Relaxed structures: P63/mmc Co(0001) on P-3c1 Mg4Ta2O9(0001)

4 cells of Co(0001) on 1 of Mg4Ta2O9(0001), with [2-1-10] along [11-20]; the film is strained by +4.1% and +4.1% in the plane and −4.5% along its normal. The learned potential PET-MAD placed the film on the substrate, for up to three pairs of terminations. DFT then relaxed up to 6 Å on each side of the interface, with the rest of the substrate held and the rest of the film rigid, and the same atoms of each slab alone.

The interface (Co24Mg12O27Ta6), relaxed in r2SCAN+rVV10:
69
Lattice="5.1353 0 0 -2.5676 4.4473 0 0 0 44.8" pbc="T T F"
Mg 0 2.961 6.68
O 1.677 0.121 7.067
O 4.188 1.387 7.064
O 1.836 2.927 7.067
Ta 2.567 4.443 7.897
Mg 2.567 1.479 8.429
O 0.747 1.298 9.383
O 3.316 3.148 9.385
O 1.068 4.444 9.383
Mg -0.001 2.964 10.252
Ta 0 0 10.878
O -0.748 1.55 11.697
O 1.6 3.025 11.697
O -0.851 4.32 11.697
Mg 2.568 1.482 12.651
Mg 0 2.965 13.102
O 3.419 0.127 14.055
O 0.968 1.423 14.055
O 3.316 2.897 14.055
Ta 0 0 14.865
Mg 2.568 1.482 15.533
O 1.486 0 16.366
O -0.743 1.287 16.366
O 1.825 3.161 16.366
Mg 0 2.965 17.199
Ta 0 0 17.868
O 0.748 1.55 18.677
O -1.6 3.025 18.677
O 0.851 4.32 18.677
Mg 2.568 1.482 19.631
Mg 0 2.965 20.082
O 1.716 0.127 21.035
O 4.167 1.423 21.035
O 1.819 2.897 21.035
Ta 0 0 21.85
Mg 2.567 1.483 22.495
O 0.746 1.3 23.354
O -1.816 3.151 23.355
O 1.068 4.444 23.355
Mg 0 2.965 24.328
Ta -0.001 0.001 24.833
O -0.727 1.516 25.68
O 1.619 3.061 25.683
O -0.892 4.322 25.678
Mg 2.568 1.484 26.165
Co 0.009 0.025 28.515
Co 2.523 0.006 28.539
Co -1.234 2.21 28.533
Co 1.302 2.303 28.533
Co 1.276 0.78 30.396
Co 3.844 0.762 30.396
Co -0.002 2.993 30.414
Co 2.578 2.994 30.396
Co 0.026 0.013 32.412
Co 2.593 0.015 32.411
Co -1.261 2.238 32.412
Co 1.31 2.237 32.412
Co 1.306 0.757 34.339
Co 3.874 0.757 34.339
Co 0.022 2.98 34.339
Co 2.59 2.98 34.339
Co 0.022 0.015 36.25
Co 2.59 0.015 36.25
Co -1.262 2.239 36.25
Co 1.306 2.239 36.25
Co 1.306 0.757 38.161
Co 3.874 0.757 38.161
Co 0.022 2.98 38.161
Co 2.59 2.98 38.161

The strained slab of P63/mmc Co(0001) alone (Co24), relaxed in r2SCAN+rVV10:
24
Lattice="5.1353 0 0 -2.5676 4.4473 0 0 0 23.04" pbc="T T F"
Co 0.006 0.025 6.688
Co 2.574 0.025 6.688
Co -1.277 2.248 6.688
Co 1.29 2.248 6.688
Co 1.283 0.77 8.555
Co 3.851 0.77 8.555
Co -0.001 2.994 8.555
Co 2.567 2.994 8.555
Co 0.013 0.021 10.554
Co 2.581 0.021 10.554
Co -1.271 2.244 10.554
Co 1.297 2.244 10.554
Co 1.294 0.764 12.475
Co 3.862 0.764 12.475
Co 0.01 2.987 12.475
Co 2.578 2.987 12.475
Co 0.01 0.022 14.386
Co 2.578 0.022 14.386
Co -1.274 2.246 14.386
Co 1.294 2.246 14.386
Co 1.294 0.764 16.297
Co 3.862 0.764 16.297
Co 0.01 2.987 16.297
Co 2.578 2.987 16.297
